Relaxed surfaces of Cu2AlBS4 (I-4)

Miller indices refer to the conventional cell with roughly a = 5.2 Å, c = 9.8 Å. A slab's termination, or an adsorbate's site, needn't be the most stable one. Unless it was free, the lattice is the bulk crystal's, which may come from another functional.

A (101) slab (3 Al, 3 B, 6 Cu and 12 S atoms), relaxed in r2SCAN with the first 8 atoms held:
24
Lattice="5.168 0 0 -2.584 5.5411 0 0 0 27.1711" pbc="T T F"
Cu 2.584 3.131 11.642
S 1.107 1.42 12.023
Cu 0 5.299 12.785
S -1.449 3.623 13.571
Al 0 1.926 13.928
S 4.061 0.069 14.586
B 2.584 4.094 15.07
S 1.449 2.591 15.529
S 0.886 3.62 7.284
Cu 2.463 4.895 7.808
Cu 2.326 2.421 8.589
S 1.185 0.477 9.044
Al 0.089 4.261 9.267
S -1.113 2.464 10.024
B -0.026 0.919 10.535
S 1.416 4.971 11.003
Cu 2.586 0.719 16.176
S -1.475 4.575 16.588
Cu -0.004 2.956 17.319
S 3.786 1.252 18.051
Al 2.559 4.969 18.52
B 2.255 1.519 19.048
S 1.399 3.147 19.193
S 1.525 0.125 19.96

A (100) slab (4 Al, 4 B, 8 Cu and 16 S atoms), relaxed in r2SCAN:
32
Lattice="5.168 0 0 0 9.8033 0 0 0 24.1628" pbc="T T F"
S 3.834 3.45 6.767
S 0.676 0.994 6.942
B 4.495 2.06 7.573
Cu 2.845 4.496 8.411
Al 1.597 1.167 8.919
Cu 5.094 7.503 9.016
S 3.84 1.345 9.28
S 1.14 3.557 9.432
S 1.665 8.553 9.526
S 3.606 6.163 9.672
Cu 5.16 9.802 10.56
Al 0.035 4.892 10.794
B 2.555 7.395 10.818
Cu 2.641 2.559 10.873
S 3.72 8.535 11.868
S 1.44 6.266 11.959
S 1.144 1.365 12.204
S 4.032 3.633 12.294
B 0.029 2.493 13.345
Cu 5.111 7.461 13.29
Al 2.549 9.793 13.369
Cu 2.592 4.901 13.603
S 4.146 1.261 14.491
S 0.919 3.652 14.637
S 1.444 8.459 14.73
S 3.912 6.246 14.883
Cu 2.658 2.601 15.146
Al 0.987 6.069 15.244
Cu 4.907 9.397 15.752
B 3.257 6.961 16.59
S 1.908 5.895 17.221
S 3.918 8.352 17.396

A (110) slab (3 Al, 3 B, 6 Cu and 12 S atoms), relaxed in r2SCAN with the first 8 atoms held:
24
Lattice="6.114 0 0 -1.7455 5.8595 0 0 0 23.5378" pbc="T T F"
Cu 3.057 0 10.745
B -0.873 2.93 10.745
S -0.819 4.868 10.724
S 3.399 2.325 10.765
S 0.034 2.279 12.33
Cu 0 0 12.572
Al 2.184 2.93 12.572
S 2.194 5.177 12.813
S 3.1 1.908 6.875
S -0.59 5.313 7.079
Cu 4.882 3.115 7.538
B 2.792 0.283 7.578
S 2.165 5.152 8.704
Cu 2.255 2.826 8.793
Al 4.321 5.849 8.905
S 0.049 2.237 9.185
S 3.152 1.942 14.366
S -0.551 5.179 14.402
B 1.282 5.846 14.411
Cu -0.713 2.79 14.53
Al 5.836 0.447 15.659
Cu 1.796 2.995 15.737
S 2.153 5.233 15.998
S -0.044 2.309 16.697

A (102) slab (6 Al, 6 B, 12 Cu and 24 S atoms), relaxed in r2SCAN with the first 16 atoms held:
48
Lattice="5.168 0 0 0 14.2457 0 0 0 23.426" pbc="T T F"
S 1.107 14.001 10.626
Cu 2.584 1.498 10.814
S 1.449 3.489 10.766
B 2.584 5.06 10.814
S 1.477 6.651 10.842
Al 2.584 8.621 10.814
Cu 2.584 12.183 10.814
S 1.135 10.343 11.021
S 3.691 5.003 12.405
S 4.033 8.737 12.545
Cu 0 3.185 12.592
Cu 0 6.746 12.592
B 0 10.308 12.592
S 4.061 11.899 12.62
Al 0 13.869 12.592
S 3.719 1.345 12.8
S 1.124 3.409 6.977
S 1.357 7.302 7.091
S 1.471 10.321 7.104
S 1.012 14.014 7.444
Cu 2.058 5.299 7.657
B 2.208 8.725 7.722
Cu 2.264 1.672 7.76
Al 2.094 12.213 8.095
Al 0.096 3.395 8.903
S 3.709 8.741 8.863
Cu 0.088 10.511 8.945
Cu 0.073 6.805 8.969
B 5.123 14.108 9.039
S 4.04 1.426 9.073
S 4.058 12.42 9.074
S 3.721 5.094 9.211
S 1.135 10.319 14.174
S 1.46 13.916 14.348
S 1.431 2.898 14.369
Al 2.565 4.8 14.364
Cu 2.611 8.581 14.408
B 2.602 1.293 14.451
S 1.205 6.695 14.52
Cu 2.855 12.039 14.582
B 4.859 6.671 15.544
Cu 4.781 3.092 15.591
Al 4.62 10.251 15.637
Cu 4.818 13.724 15.706
S 3.542 1.311 16.048
S 4.024 5.12 16.081
S 4.01 8.162 16.237
S 3.796 11.935 16.653

A (001) slab (3 Al, 3 B, 6 Cu and 12 S atoms), relaxed in r2SCAN with the first 10 atoms held:
24
Lattice="5.168 0 0 0 5.168 0 0 0 28.845" pbc="T T F"
S 1.477 1.135 11.972
S 3.691 4.033 11.972
B 2.584 0 13.087
Cu 0 2.584 13.087
S 3.719 1.107 14.202
S 1.449 4.061 14.202
Al 0 0 15.538
Cu 2.584 2.584 15.538
S 1.107 1.449 16.873
S 4.061 3.719 16.873
S 0.82 1.504 6.87
Cu 2.08 0.429 8.348
B 0.289 2.159 8.384
S 3.97 1.38 9.31
S 1.131 3.655 9.279
Al 2.596 2.596 10.639
Cu 0.025 5.114 10.65
Cu 2.585 0.005 18.046
B 5.165 2.595 17.983
S 4.098 1.417 19.111
S 1.144 3.675 19.133
Al 2.301 2.108 20.289
Cu 0.465 0.338 20.358
S 1.85 0.91 21.96

A (101) slab (5 Al, 5 B, 10 Cu and 20 S atoms), relaxed in r2SCAN with the first 15 atoms held:
40
Lattice="5.168 0 0 -2.584 5.5411 0 0 0 36.3144" pbc="T T F"
Al 0 1.926 13.928
S 4.061 0.069 14.586
B 2.584 4.094 15.07
S 1.449 2.591 15.529
Cu 2.584 0.721 16.213
S -1.477 4.551 16.595
Cu 0 2.889 17.356
S 3.719 1.213 18.143
Al 2.584 5.057 18.499
S 1.477 3.2 19.158
B 2.584 1.684 19.642
S 1.449 0.181 20.101
Cu 0 3.852 20.785
S 3.691 2.141 21.167
Cu 0 0.479 21.928
S 0.93 3.592 7.307
Cu 2.501 4.873 7.832
Cu 2.365 2.393 8.618
S 1.224 0.448 9.073
Al 0.133 4.235 9.288
S -1.064 2.434 10.041
B 0.018 0.887 10.567
S 1.445 4.949 11.03
Cu 2.609 3.09 11.621
S 1.149 1.391 12.062
Cu 0.009 5.28 12.82
S -1.443 3.621 13.55
S 1.131 4.373 22.672
Al 2.577 2.679 23.059
S 1.449 0.821 23.688
B -0.003 4.851 24.183
S -1.145 3.347 24.673
Cu 0 1.476 25.296
S 1.098 5.339 25.7
Cu 2.565 3.724 26.449
S 1.197 2.013 27.17
Al 2.555 0.19 27.639
B -0.333 2.281 28.169
S -1.186 3.91 28.318
S 4.105 0.886 29.078
